Relaxed point defects in InSc3O10Ba6S4Cu4 (Amm2)

Each is one defect in a periodic cell, named by the atoms that it adds and removes. Nearby atoms may have rearranged, and its site needn't be the most stable one. Unless it was free, the lattice is the bulk crystal's, which may come from another functional.

In in place of one S atom (Ba24Cu16In5O40S15Sc12, charge -3), loosely relaxed in r2SCAN:
112
Lattice="0 -11.7375 0 -11.7375 0 0 -5.8687 2.9344 -13.6536" pbc="T T T"
Ba -14.747 -8.802 -13.587
Ba -8.728 -8.804 -13.588
Ba -5.868 -5.953 -13.586
Ba -5.867 0.079 -13.551
O -5.869 2.914 -13.597
In -11.739 -8.797 -11.672
Sc -14.635 -5.842 -11.723
Sc -8.844 -5.846 -11.724
Sc -14.646 -0.032 -11.699
Sc -8.829 -0.034 -11.7
In -11.739 -2.946 -11.634
In -5.872 -2.935 -11.644
O -16.059 -7.254 -11.514
O -7.419 -7.258 -11.515
O -16.06 1.388 -11.493
O -7.415 1.386 -11.49
O -13.204 -7.296 -11.407
O -10.272 -7.299 -11.398
O -16.097 -4.401 -11.422
O -7.385 -4.402 -11.425
O -16.1 -1.47 -11.388
O -7.378 -1.471 -11.383
O -13.202 1.425 -11.42
O -10.277 1.422 -11.429
O -13.221 -4.411 -11.316
O -10.258 -4.414 -11.322
O -13.213 -1.462 -11.343
O -10.263 -1.464 -11.346
In -5.87 -8.802 -11.229
Ba -14.609 -8.794 -9.667
Ba -8.868 -8.812 -9.672
Ba -5.875 -5.805 -9.677
Ba -11.736 -5.876 -9.62
Ba -14.678 -2.937 -9.614
Ba -8.802 -2.942 -9.613
Ba -5.866 -0.065 -9.641
Ba -11.739 0.001 -9.629
S -11.737 -2.927 -8.152
In -5.859 -8.808 -8.139
S -14.563 -5.775 -8.051
S -14.571 -0.096 -8.067
S -8.901 -0.094 -8.076
S -11.736 -8.809 -8.049
S -8.899 -5.771 -8.037
S -5.869 -2.937 -8.031
Cu -7.509 -7.276 -7.01
Cu -4.321 -7.162 -6.984
Cu -7.464 1.361 -6.963
Cu -4.207 1.409 -6.983
Cu -13.254 -10.244 -6.765
Cu -10.205 -10.249 -6.777
Cu -13.276 -7.396 -6.775
Cu -10.223 -7.398 -6.765
Cu -7.293 -4.491 -6.769
Cu -4.438 -4.466 -6.786
Cu -13.128 -4.319 -6.793
Cu -10.366 -4.318 -6.814
Cu -13.121 -1.529 -6.807
Cu -10.339 -1.525 -6.782
Cu -7.319 -1.385 -6.771
Cu -4.426 -1.36 -6.756
S -11.738 -5.867 -5.529
S -8.816 -2.93 -5.532
S -2.92 -2.922 -5.533
S -11.735 -0.01 -5.528
S -8.929 -8.823 -5.366
S -2.797 -8.83 -5.361
S -5.853 -5.756 -5.372
S -5.879 -0.117 -5.378
Ba -5.867 -8.813 -4.225
Ba -8.812 -5.865 -4.038
Ba -2.918 -5.862 -4.032
Ba -11.735 -2.922 -3.962
Ba -5.866 -2.93 -4
Ba -8.826 -0.012 -3.979
Ba -2.909 -0.014 -3.984
Ba -11.732 -8.824 -3.944
O -7.325 -10.256 -2.351
O -4.41 -10.256 -2.358
O -7.327 -7.341 -2.357
O -4.405 -7.341 -2.351
O -10.256 -7.321 -2.264
O -1.474 -7.324 -2.265
O -10.257 -4.406 -2.321
O -7.343 -4.406 -2.278
O -4.39 -4.404 -2.272
O -1.472 -4.405 -2.321
O -7.342 -1.485 -2.27
O -4.391 -1.483 -2.271
O -10.269 -10.283 -2.189
O -1.467 -10.284 -2.188
O -10.271 -1.475 -2.226
O -1.462 -1.475 -2.231
Sc -8.786 -8.802 -2.054
Sc -2.947 -8.803 -2.056
Sc -5.866 -5.881 -2.068
Sc -5.867 0.007 -2.068
Sc -11.733 -5.865 -2.013
Sc -8.801 -2.944 -2.005
Sc -2.928 -2.943 -2.006
Sc -11.737 -0.009 -1.894
Ba -5.868 -8.821 -0.163
O -5.867 -11.708 -0.102
O -8.709 -8.741 -0.057
O -3.028 -8.75 -0.058
Ba -8.807 -5.879 -0.079
O -5.871 -5.906 -0.082
Ba -2.927 -5.881 -0.08
O -11.737 -5.829 -0.068
Ba -5.865 -2.921 -0.078
O -8.76 -3.007 -0.029
O -2.967 -3.008 -0.03

In in place of one S atom (Ba24Cu16In5O40S15Sc12, charge +2, atomic moments summing to 0.6 μB), loosely relaxed in r2SCAN:
112
Lattice="0 -11.7375 0 -11.7375 0 0 -5.8687 2.9344 -13.6536" pbc="T T T"
Ba -5.868 0.006 -13.648
Sc -14.668 -5.865 -11.704
Sc -8.802 -5.864 -11.705
Sc -14.669 -0.004 -11.7
Sc -8.803 -0.004 -11.701
In -11.736 -8.797 -11.623
In -5.869 -8.789 -11.587
In -11.737 -2.939 -11.611
In -5.869 -2.948 -11.62
O -13.233 -7.31 -11.356
O -10.24 -7.306 -11.362
O -16.12 -1.448 -11.394
O -13.233 -1.448 -11.373
O -10.242 -1.446 -11.374
O -7.355 -1.449 -11.391
O -16.119 1.441 -11.386
O -13.233 1.446 -11.387
O -10.242 1.446 -11.388
O -7.355 1.441 -11.386
O -16.115 -7.293 -11.318
O -7.358 -7.292 -11.318
O -16.118 -4.44 -11.329
O -13.236 -4.425 -11.35
O -10.238 -4.425 -11.35
O -7.356 -4.437 -11.324
Ba -14.691 -8.816 -9.681
Ba -8.787 -8.815 -9.686
Ba -11.736 -5.867 -9.678
Ba -14.696 -2.921 -9.675
Ba -8.784 -2.922 -9.673
Ba -11.738 0.008 -9.676
Ba -5.87 -0.005 -9.657
Ba -5.868 -5.868 -9.603
S -11.731 -8.885 -8.114
S -5.869 -8.787 -8.087
S -5.87 -2.946 -8.082
S -11.743 -2.829 -8.148
S -14.723 -0.001 -8.131
S -8.76 0.001 -8.13
S -14.495 -5.857 -7.825
S -8.979 -5.856 -7.829
Cu -13.322 -7.709 -6.919
Cu -10.145 -7.706 -6.902
Cu -13.265 -4.016 -6.886
Cu -10.214 -4.013 -6.905
Cu -7.32 -7.403 -6.796
Cu -4.426 -7.405 -6.785
Cu -7.295 -4.333 -6.77
Cu -4.43 -4.319 -6.785
Cu -13.289 -1.365 -6.833
Cu -10.188 -1.36 -6.812
Cu -7.308 -1.43 -6.792
Cu -4.441 -1.439 -6.797
Cu -13.293 1.36 -6.819
Cu -10.191 1.369 -6.827
Cu -7.298 1.428 -6.807
Cu -4.446 1.425 -6.8
In -11.739 -5.883 -5.917
S -5.865 -5.874 -5.573
S -11.74 -0.005 -5.576
S -8.761 -8.87 -5.497
S -2.966 -8.869 -5.509
S -8.777 -2.884 -5.515
S -2.961 -2.877 -5.5
S -5.87 -0.006 -5.522
Ba -11.734 -8.9 -3.974
Ba -5.865 -8.817 -3.98
Ba -8.74 -5.873 -4.007
Ba -2.995 -5.87 -4.009
Ba -5.867 -2.928 -3.977
Ba -11.734 -2.845 -3.954
Ba -8.79 -0.006 -3.964
Ba -2.941 -0.003 -3.966
O -10.27 -7.338 -2.369
O -1.461 -7.336 -2.376
O -10.268 -4.412 -2.364
O -1.463 -4.413 -2.365
O -10.264 -10.277 -2.262
O -7.337 -10.265 -2.273
O -4.393 -10.265 -2.274
O -1.468 -10.275 -2.264
O -7.335 -7.338 -2.295
O -4.395 -7.337 -2.296
O -7.336 -4.408 -2.296
O -4.396 -4.408 -2.294
O -10.263 -1.462 -2.251
O -7.336 -1.478 -2.273
O -4.394 -1.476 -2.27
O -1.47 -1.462 -2.253
Sc -8.806 -8.797 -2.016
Sc -2.924 -8.796 -2.018
Sc -11.734 -5.876 -2.012
Sc -5.865 -5.873 -2.002
Sc -8.807 -2.947 -2.013
Sc -2.924 -2.947 -2.014
Sc -11.736 0 -1.96
Sc -5.865 -0.001 -2.007
Ba -5.866 -8.811 -0.058
O -11.738 -5.902 -0.059
Ba -8.794 -0.012 -0.052
O -5.867 0.011 -0.054
O -11.735 -11.707 -0.015
Ba -11.735 -8.813 -0.015
O -8.821 -8.78 -0.028
O -2.909 -8.776 -0.029
Ba -8.79 -5.861 -0.038
O -5.868 -5.882 -0.048
Ba -2.941 -5.86 -0.038
O -8.809 -2.964 -0.03
O -2.923 -2.964 -0.03
Ba -5.865 -2.93 -0.033
Ba -2.938 -0.013 -0.049

In in place of one S atom (Ba24Cu16In5O40S15Sc12, charge -2, atomic moments summing to 0.6 μB), loosely relaxed in r2SCAN:
112
Lattice="0 -11.7375 0 -11.7375 0 0 -5.8687 2.9344 -13.6536" pbc="T T T"
Ba -14.736 -8.804 -13.629
Ba -8.741 -8.801 -13.632
Ba -5.868 -5.937 -13.576
Ba -5.865 0.066 -13.559
O -5.873 2.914 -13.594
In -11.738 -8.799 -11.695
Sc -14.639 -5.832 -11.722
Sc -8.836 -5.839 -11.723
Sc -14.651 -0.038 -11.706
Sc -8.825 -0.04 -11.704
In -11.739 -2.943 -11.635
In -5.868 -2.933 -11.617
O -16.06 -7.255 -11.507
O -7.415 -7.261 -11.504
O -16.062 1.391 -11.489
O -7.413 1.389 -11.482
O -13.196 -7.286 -11.428
O -10.275 -7.293 -11.416
O -16.104 -4.409 -11.38
O -7.373 -4.411 -11.39
O -13.199 1.421 -11.435
O -10.282 1.416 -11.44
In -5.867 -8.802 -11.29
O -13.223 -4.406 -11.306
O -10.253 -4.411 -11.314
O -16.107 -1.458 -11.344
O -13.218 -1.463 -11.33
O -10.257 -1.467 -11.335
O -7.37 -1.463 -11.348
Ba -14.597 -8.795 -9.758
Ba -8.878 -8.813 -9.756
Ba -11.732 -5.861 -9.636
Ba -5.876 -5.819 -9.636
Ba -14.677 -2.932 -9.599
Ba -8.8 -2.945 -9.602
Ba -5.867 -0.051 -9.612
Ba -11.742 -0.011 -9.644
In -5.87 -8.805 -8.162
S -11.737 -8.806 -8.116
S -14.592 -5.817 -8.052
S -11.736 -2.931 -8.103
S -8.882 -0.05 -8.069
S -8.856 -5.817 -8.011
S -5.871 -2.934 -8.049
S -14.608 -0.041 -8.035
Cu -3.927 -10.01 -6.98
Cu -7.812 -7.604 -6.986
Cu -7.712 -10.128 -6.941
Cu -4.044 -7.473 -6.938
Cu -13.091 -10.237 -6.774
Cu -10.327 -10.244 -6.775
Cu -13.151 -7.377 -6.775
Cu -10.395 -7.385 -6.765
Cu -7.274 -4.472 -6.778
Cu -4.409 -4.458 -6.793
Cu -13.156 -4.353 -6.777
Cu -10.351 -4.361 -6.796
Cu -13.141 -1.497 -6.797
Cu -10.304 -1.512 -6.782
Cu -7.369 -1.415 -6.772
Cu -4.427 -1.365 -6.757
S -11.741 -5.864 -5.502
S -5.827 -5.797 -5.46
S -8.822 -2.941 -5.531
S -2.919 -2.92 -5.543
S -5.914 -0.09 -5.455
S -11.73 -0.013 -5.509
S -8.99 -8.828 -5.326
S -2.744 -8.803 -5.326
Ba -5.876 -8.807 -4.192
Ba -8.795 -5.865 -4.046
Ba -2.927 -5.848 -4.024
Ba -11.737 -2.92 -3.965
Ba -5.864 -2.94 -4.031
Ba -8.825 -0.019 -3.981
Ba -2.921 -0.017 -4.001
Ba -11.73 -8.821 -3.89
O -4.411 -10.253 -2.369
O -7.322 -7.344 -2.361
O -4.405 -7.34 -2.351
O -7.329 -10.259 -2.348
O -10.25 -7.316 -2.255
O -10.255 -4.409 -2.331
O -7.338 -4.41 -2.294
O -4.392 -4.403 -2.278
O -1.468 -4.401 -2.314
O -7.341 -1.489 -2.282
O -4.393 -1.483 -2.295
O -10.265 -10.285 -2.174
O -1.474 -10.285 -2.184
O -1.476 -7.318 -2.248
O -10.272 -1.476 -2.223
O -1.467 -1.468 -2.239
Sc -5.864 -5.88 -2.06
Sc -5.868 0.003 -2.081
Sc -8.783 -8.799 -2.045
Sc -2.95 -8.799 -2.043
Sc -11.729 -5.859 -2
Sc -8.801 -2.95 -2.011
Sc -2.929 -2.942 -2.011
Sc -11.739 -0.012 -1.894
Ba -5.867 -8.823 -0.142
O -8.715 -8.731 -0.053
O -3.023 -8.745 -0.052
Ba -8.807 -5.878 -0.082
O -5.873 -5.903 -0.079
Ba -2.925 -5.88 -0.08
Ba -5.866 -2.921 -0.094
O -5.862 0.023 -0.119
O -11.728 -5.821 -0.049
O -8.766 -3.021 -0.033
O -2.963 -3.009 -0.033

In in place of one Ba atom (Ba23Cu16In5O40S16Sc12, charge +1), loosely relaxed in r2SCAN:
112
Lattice="0 -11.7375 0 -11.7375 0 0 -5.8687 2.9344 -13.6536" pbc="T T T"
Ba -11.707 -5.912 -13.609
Ba -5.889 -5.889 -13.618
Ba -8.796 -2.93 -13.641
Ba -11.72 0.018 -13.641
Ba -5.895 0.03 -13.63
Ba -14.67 -2.927 -13.521
Sc -14.67 -5.868 -11.685
Sc -8.802 -5.868 -11.654
Sc -14.673 0.001 -11.706
Sc -8.807 0 -11.672
In -11.742 -8.809 -11.593
In -5.882 -8.789 -11.591
In -11.727 -2.947 -11.604
In -5.867 -2.929 -11.609
O -16.124 -7.294 -11.374
O -13.236 -7.314 -11.381
O -10.255 -7.312 -11.367
O -16.106 -4.416 -11.374
O -13.223 -4.434 -11.359
O -7.354 -4.418 -11.373
O -13.23 -1.452 -11.398
O -10.239 -1.457 -11.375
O -16.107 -1.44 -11.394
O -7.357 -1.44 -11.38
O -16.12 1.447 -11.41
O -13.239 1.435 -11.412
O -10.256 1.433 -11.364
O -7.371 1.452 -11.37
O -7.363 -7.3 -11.325
O -10.244 -4.431 -11.342
Ba -14.68 -8.806 -9.639
Ba -8.831 -8.797 -9.579
Ba -11.741 -5.892 -9.579
Ba -5.867 -5.836 -9.578
Ba -14.665 -2.93 -9.616
Ba -8.779 -2.938 -9.582
Ba -11.75 -0.012 -9.636
Ba -5.863 0.002 -9.638
S -11.808 -8.869 -8.132
S -5.871 -8.801 -8.104
S -8.802 -5.867 -8.13
S -11.736 -2.937 -8.091
S -5.802 -2.866 -8.116
S -14.671 0.003 -8.093
S -14.67 -5.872 -8.04
S -8.806 0.003 -8.044
Cu -10.335 -10.235 -6.853
Cu -13.18 -7.397 -6.853
Cu -4.421 -4.349 -6.856
Cu -7.296 -1.503 -6.861
Cu -7.31 -7.366 -6.763
Cu -4.397 -7.386 -6.817
Cu -13.205 -4.361 -6.805
Cu -10.305 -4.379 -6.775
Cu -10.323 -1.452 -6.822
Cu -13.211 -1.439 -6.807
Cu -4.396 -1.441 -6.839
Cu -13.211 1.451 -6.843
Cu -7.279 1.456 -6.819
Cu -4.398 1.453 -6.823
Cu -9.706 -6.773 -5.996
Cu -7.906 -4.966 -6.003
S -8.812 -8.837 -5.568
S -11.769 -5.888 -5.561
S -5.84 -5.856 -5.568
S -8.798 -2.907 -5.562
S -2.944 -8.808 -5.543
S -2.92 -2.93 -5.541
S -11.733 -0.005 -5.534
S -5.872 0.007 -5.536
Ba -11.73 -8.797 -4.059
Ba -5.872 -2.947 -4.067
Ba -5.868 -8.796 -4.034
Ba -2.938 -5.872 -4.03
Ba -11.734 -2.933 -4.036
Ba -8.808 0.001 -4.03
Ba -2.931 0 -4.013
In -8.799 -5.868 -3.463
O -7.428 -7.246 -2.477
O -10.177 -4.49 -2.484
O -10.175 -7.246 -2.441
O -7.423 -4.492 -2.437
O -4.396 -10.268 -2.277
O -1.465 -10.26 -2.299
O -10.271 -10.238 -2.3
O -7.331 -10.243 -2.291
O -4.418 -7.347 -2.291
O -1.443 -7.342 -2.297
O -4.423 -4.397 -2.297
O -1.444 -4.393 -2.291
O -10.276 -1.491 -2.284
O -7.332 -1.497 -2.306
O -4.403 -1.477 -2.297
O -1.468 -1.469 -2.276
Sc -8.801 -8.824 -2.037
Sc -2.929 -8.812 -1.999
Sc -11.757 -5.87 -2.039
Sc -5.842 -5.875 -2.036
Sc -8.801 -2.914 -2.048
Sc -2.936 -2.928 -2.01
Sc -11.748 0.009 -2.01
Sc -5.857 -0.004 -2.012
O -11.685 -5.868 -0.078
O -5.909 -5.896 -0.074
O -8.81 -2.98 -0.058
O -5.874 -0.01 -0.052
O -11.743 -11.715 -0.048
Ba -2.94 -11.734 -0.003
O -8.797 -8.754 -0.043
O -2.926 -8.794 -0.003
O -2.942 -2.938 -0.017
Ba -8.803 0.001 -0.01

In in place of one Ba atom (Ba23Cu16In5O40S16Sc12, charge -1), relaxed in r2SCAN:
112
Lattice="0 -11.7375 0 -11.7375 0 0 -5.8687 2.9344 -13.6536" pbc="T T T"
O -14.656 0.008 -13.632
Sc -14.669 -5.862 -11.686
Sc -8.803 -5.864 -11.68
Sc -8.803 -0.003 -11.676
In -11.733 -8.802 -11.603
In -5.886 -8.797 -11.612
In -11.731 -2.941 -11.598
In -5.871 -2.936 -11.594
Sc -14.676 -0.005 -11.646
O -13.287 -7.378 -11.353
O -10.261 -7.303 -11.368
O -7.35 -7.302 -11.356
O -16.12 -4.448 -11.372
O -13.222 -4.448 -11.374
O -7.352 -4.435 -11.361
O -16.124 -1.426 -11.352
O -13.218 -1.428 -11.369
O -10.254 -1.434 -11.37
O -7.355 -1.435 -11.359
O -10.265 1.434 -11.37
O -7.353 1.438 -11.368
O -16.074 1.509 -11.373
O -16.054 -7.384 -11.317
O -10.248 -4.434 -11.345
O -13.295 1.518 -11.29
In -14.677 -8.793 -10.09
Ba -8.803 -8.801 -9.609
Ba -11.768 -5.905 -9.57
Ba -5.829 -5.919 -9.588
Ba -14.668 -2.945 -9.61
Ba -8.804 -2.935 -9.63
Ba -11.773 0.042 -9.584
Ba -5.849 0.042 -9.565
S -8.788 -5.843 -8.095
S -5.889 -2.957 -8.11
S -11.718 -2.913 -8.111
S -8.818 -0.023 -8.101
S -11.598 -8.766 -7.998
S -6.01 -8.834 -7.996
S -14.63 -5.738 -8.004
S -14.714 -0.14 -8.02
Cu -3.795 -9.659 -7.722
Cu -13.819 -7.953 -7.705
Cu -7.413 -7.301 -6.786
Cu -4.431 -7.306 -6.797
Cu -10.23 -7.25 -6.772
Cu -13.113 -4.371 -6.794
Cu -10.26 -4.375 -6.794
Cu -7.337 -4.394 -6.817
Cu -4.433 -4.347 -6.791
Cu -13.18 -1.532 -6.792
Cu -10.271 -1.478 -6.823
Cu -7.347 -1.486 -6.795
Cu -4.485 -1.509 -6.793
Cu -13.193 1.424 -6.836
Cu -10.193 1.437 -6.794
Cu -7.369 1.384 -6.778
S -8.799 -8.805 -5.452
S -2.935 -8.811 -5.543
S -5.873 -5.866 -5.528
S -11.645 -5.777 -5.48
S -8.801 -2.934 -5.539
S -2.932 -2.935 -5.466
S -5.954 -0.093 -5.486
S -11.737 0 -5.545
Ba -11.749 -8.773 -4.092
Ba -5.858 -8.84 -4.087
Ba -2.897 -5.88 -4.086
Ba -2.968 0.008 -4.089
Ba -8.785 -5.858 -3.996
Ba -5.873 -2.952 -3.998
Ba -11.727 -2.916 -3.998
Ba -8.818 -0.013 -4.005
O -10.281 -10.255 -2.294
O -7.345 -10.282 -2.278
O -4.404 -10.277 -2.292
O -1.478 -10.257 -2.331
O -7.321 -7.353 -2.286
O -10.26 -7.329 -2.277
O -4.391 -7.349 -2.326
O -1.459 -7.334 -2.289
O -4.383 -4.416 -2.279
O -1.455 -4.392 -2.28
O -7.348 -1.481 -2.255
O -4.405 -1.478 -2.279
O -1.481 -1.451 -2.292
O -10.255 -4.389 -2.244
O -7.33 -4.405 -2.243
O -10.27 -1.463 -2.238
Sc -8.802 -8.803 -2.036
Sc -2.934 -8.804 -2.031
Sc -11.727 -5.86 -2.016
Sc -5.848 -5.889 -2.021
Sc -8.8 -2.937 -1.973
Sc -2.928 -2.934 -2.03
Sc -11.757 0.021 -2.026
Sc -5.872 -0.012 -2.018
O -0.024 -11.699 -0.057
Ba -11.745 -8.78 -0.078
Ba -5.861 -8.813 -0.067
Ba -2.921 -5.863 -0.059
Ba -8.808 0.002 -0.093
Ba -2.947 -0.002 -0.062
O -8.807 -8.813 -0.023
O -2.935 -8.8 -0.027
O -11.736 -5.867 -0.045
Ba -8.8 -5.87 -0.04
O -5.848 -5.901 -0.05
Ba -5.85 -2.955 -0.04
Ba -11.742 -2.938 -0.024
O -2.924 -2.931 -0.022
O -5.88 -0.013 -0.048

In in place of one Cu atom (Ba24Cu15In5O40S16Sc12, charge +2), loosely relaxed in r2SCAN:
112
Lattice="0 -11.7375 0 -11.7375 0 0 -5.8687 2.9344 -13.6536" pbc="T T T"
Ba -8.8 -2.924 -13.645
Sc -14.683 -5.878 -11.673
Sc -8.81 -5.869 -11.695
Sc -14.669 -0.007 -11.697
Sc -8.792 0.009 -11.68
In -11.736 -8.806 -11.617
In -5.864 -8.797 -11.617
In -11.742 -2.943 -11.616
In -5.866 -2.93 -11.617
O -10.25 -7.308 -11.369
O -7.363 -7.307 -11.36
O -10.25 -4.43 -11.367
O -7.369 -4.418 -11.384
O -13.227 -1.45 -11.38
O -16.111 -1.443 -11.364
O -10.242 -1.445 -11.401
O -7.357 -1.441 -11.369
O -16.11 1.443 -11.364
O -13.222 1.433 -11.376
O -10.242 1.444 -11.37
O -16.12 -7.312 -11.291
O -13.23 -7.317 -11.349
O -16.12 -4.427 -11.346
O -13.235 -4.438 -11.343
O -7.351 1.453 -11.336
Ba -14.632 -8.85 -9.687
Ba -8.827 -8.805 -9.658
Ba -5.919 -5.825 -9.686
Ba -14.666 -2.913 -9.658
Ba -8.818 -2.922 -9.656
Ba -11.723 -0.019 -9.662
Ba -5.869 -0.02 -9.656
Ba -11.719 -5.867 -9.648
S -11.72 -8.841 -8.114
S -5.916 -8.839 -8.065
S -14.64 -5.822 -8.075
S -8.82 -5.838 -8.108
S -11.732 -2.932 -8.112
S -5.902 -2.918 -8.114
S -14.639 -0.018 -8.113
S -8.809 -0.01 -8.121
Cu -7.429 -4.303 -6.851
Cu -13.104 1.363 -6.853
Cu -12.918 -7.368 -6.804
Cu -7.627 -7.355 -6.839
Cu -10.275 -7.333 -6.807
In -4.402 -7.329 -6.809
Cu -10.271 -4.362 -6.821
Cu -13.111 -4.291 -6.758
Cu -4.395 -4.112 -6.837
Cu -13.163 -1.469 -6.826
Cu -10.272 -1.464 -6.803
Cu -7.381 -1.468 -6.826
Cu -4.404 -1.467 -6.81
Cu -4.391 1.174 -6.814
Cu -10.27 1.409 -6.826
Cu -7.456 1.361 -6.764
S -2.885 -8.857 -5.577
S -5.924 -5.818 -5.562
S -8.827 -8.835 -5.537
S -11.732 -5.841 -5.54
S -8.811 -2.929 -5.536
S -2.909 -2.916 -5.534
S -11.731 -0.011 -5.532
S -5.903 -0.013 -5.538
Ba -5.915 -8.85 -3.952
Ba -11.712 -8.811 -3.98
Ba -8.825 -5.873 -3.983
Ba -11.722 -2.923 -3.979
Ba -5.867 -2.915 -3.977
Ba -8.812 -0.015 -3.981
Ba -2.926 -0.024 -3.98
Ba -2.891 -5.827 -3.947
O -4.399 -7.343 -2.36
O -10.266 -10.27 -2.288
O -7.343 -10.277 -2.276
O -4.399 -10.27 -2.311
O -1.472 -10.262 -2.308
O -10.267 -7.345 -2.284
O -7.34 -7.349 -2.3
O -1.466 -7.34 -2.305
O -10.262 -4.405 -2.291
O -7.328 -4.413 -2.316
O -4.392 -4.402 -2.291
O -1.46 -4.395 -2.283
O -10.262 -1.471 -2.267
O -7.332 -1.474 -2.285
O -4.392 -1.471 -2.289
O -1.465 -1.469 -2.284
Sc -8.807 -8.808 -1.987
Sc -2.941 -8.799 -2.006
Sc -11.731 -5.87 -2
Sc -5.861 -5.881 -2.004
Sc -8.791 -2.947 -2.007
Sc -2.929 -2.931 -1.991
Sc -11.737 0.002 -2.002
Sc -5.861 -0.009 -2
O -5.866 -5.9 -0.054
Ba -8.797 -0.014 -0.053
O -11.736 -11.718 -0.048
Ba -11.746 -8.797 -0.043
O -8.816 -8.815 -0.002
Ba -5.877 -8.813 -0.001
O -2.948 -8.797 -0.025
O -11.731 -5.873 -0.05
Ba -8.799 -5.875 -0.024
Ba -11.728 -2.932 -0.034
O -8.794 -2.95 -0.024
Ba -5.859 -2.943 -0.01
O -2.918 -2.92 -0.01
O -5.862 0.002 -0.05
Ba -2.932 0.002 -0.025

In in place of one Cu atom (Ba24Cu15In5O40S16Sc12, charge +1, atomic moments summing to 0.7 μB), relaxed in r2SCAN:
112
Lattice="0 -11.7375 0 -11.7375 0 0 -5.8687 2.9344 -13.6536" pbc="T T T"
O -14.68 -5.886 -13.649
Sc -14.675 -5.871 -11.662
Sc -8.804 -5.87 -11.699
Sc -14.673 0.001 -11.693
Sc -8.802 -0.002 -11.69
In -11.741 -8.802 -11.617
In -5.867 -8.803 -11.596
In -11.736 -2.938 -11.627
In -5.867 -2.937 -11.619
O -10.249 -7.309 -11.395
O -7.364 -7.311 -11.366
O -13.226 -4.427 -11.378
O -10.242 -4.426 -11.379
O -7.36 -4.429 -11.375
O -7.364 -1.452 -11.381
O -16.114 -1.443 -11.395
O -13.224 -1.441 -11.398
O -10.245 -1.447 -11.388
O -16.113 1.442 -11.351
O -13.231 1.445 -11.368
O -10.253 1.438 -11.388
O -7.362 1.44 -11.381
O -16.117 -7.311 -11.292
O -13.23 -7.312 -11.341
O -16.117 -4.426 -11.347
Ba -14.647 -8.834 -9.659
Ba -8.837 -8.813 -9.663
Ba -5.905 -5.842 -9.665
Ba -14.659 -2.903 -9.661
Ba -11.733 -0.011 -9.657
Ba -5.879 -0.031 -9.657
Ba -11.708 -5.857 -9.648
Ba -8.812 -2.934 -9.65
S -6.038 -8.96 -8.126
S -11.725 -8.827 -8.105
S -8.817 -5.854 -8.099
S -14.519 -5.7 -8.104
S -11.71 -2.907 -8.115
S -5.892 -2.925 -8.102
S -14.656 -0.017 -8.112
S -8.83 -0.03 -8.12
Cu -7.537 -7.373 -6.852
In -4.411 -7.333 -6.854
Cu -13.015 -7.357 -6.803
Cu -10.278 -7.335 -6.805
Cu -10.273 -4.373 -6.812
Cu -13.099 -4.271 -6.794
Cu -7.428 -4.317 -6.806
Cu -4.386 -4.202 -6.841
Cu -13.178 -1.466 -6.823
Cu -10.271 -1.466 -6.811
Cu -7.371 -1.468 -6.818
Cu -4.404 -1.469 -6.809
Cu -4.393 1.256 -6.809
Cu -13.119 1.366 -6.816
Cu -10.27 1.422 -6.822
Cu -7.451 1.355 -6.803
S -2.818 -8.927 -5.519
S -8.826 -8.826 -5.534
S -11.727 -5.852 -5.531
S -5.989 -5.754 -5.502
S -8.823 -2.917 -5.527
S -2.92 -2.909 -5.523
S -11.72 -0.023 -5.53
S -5.889 -0.014 -5.532
Ba -11.705 -8.818 -3.983
Ba -5.904 -8.836 -3.971
Ba -8.826 -5.87 -3.983
Ba -2.901 -5.838 -3.975
Ba -11.728 -2.926 -3.982
Ba -5.872 -2.91 -3.983
Ba -8.808 -0.004 -3.986
Ba -2.919 -0.028 -3.977
O -4.395 -7.342 -2.355
O -10.259 -10.272 -2.274
O -7.336 -10.268 -2.282
O -4.397 -10.269 -2.307
O -1.462 -10.27 -2.274
O -10.264 -7.345 -2.265
O -7.338 -7.346 -2.29
O -1.464 -7.342 -2.31
O -10.266 -4.401 -2.279
O -7.335 -4.403 -2.28
O -4.393 -4.401 -2.302
O -1.466 -4.403 -2.291
O -10.262 -1.469 -2.274
O -7.336 -1.466 -2.281
O -4.393 -1.47 -2.267
O -1.461 -1.473 -2.265
Sc -8.801 -8.806 -1.983
Sc -2.932 -8.803 -2.017
Sc -11.733 -5.874 -2.004
Sc -5.862 -5.874 -2.019
Sc -8.797 -2.938 -2.004
Sc -2.931 -2.938 -2.001
Sc -11.731 -0.001 -1.991
Sc -5.862 -0.002 -2.001
O -11.743 -5.882 -0.053
O -5.849 -5.891 -0.065
O -5.875 0.009 -0.05
O -11.717 -11.725 -0.035
Ba -11.74 -8.805 -0.038
Ba -5.87 -8.805 -0.01
O -2.941 -8.79 -0.031
Ba -8.798 -5.869 -0.027
Ba -2.932 -5.867 -0.015
Ba -11.734 -2.935 -0.025
O -8.801 -2.926 -0.021
Ba -5.864 -2.939 -0.026
O -2.931 -2.945 -0.02
Ba -8.8 -0.007 -0.038
Ba -2.931 -0.004 -0.025
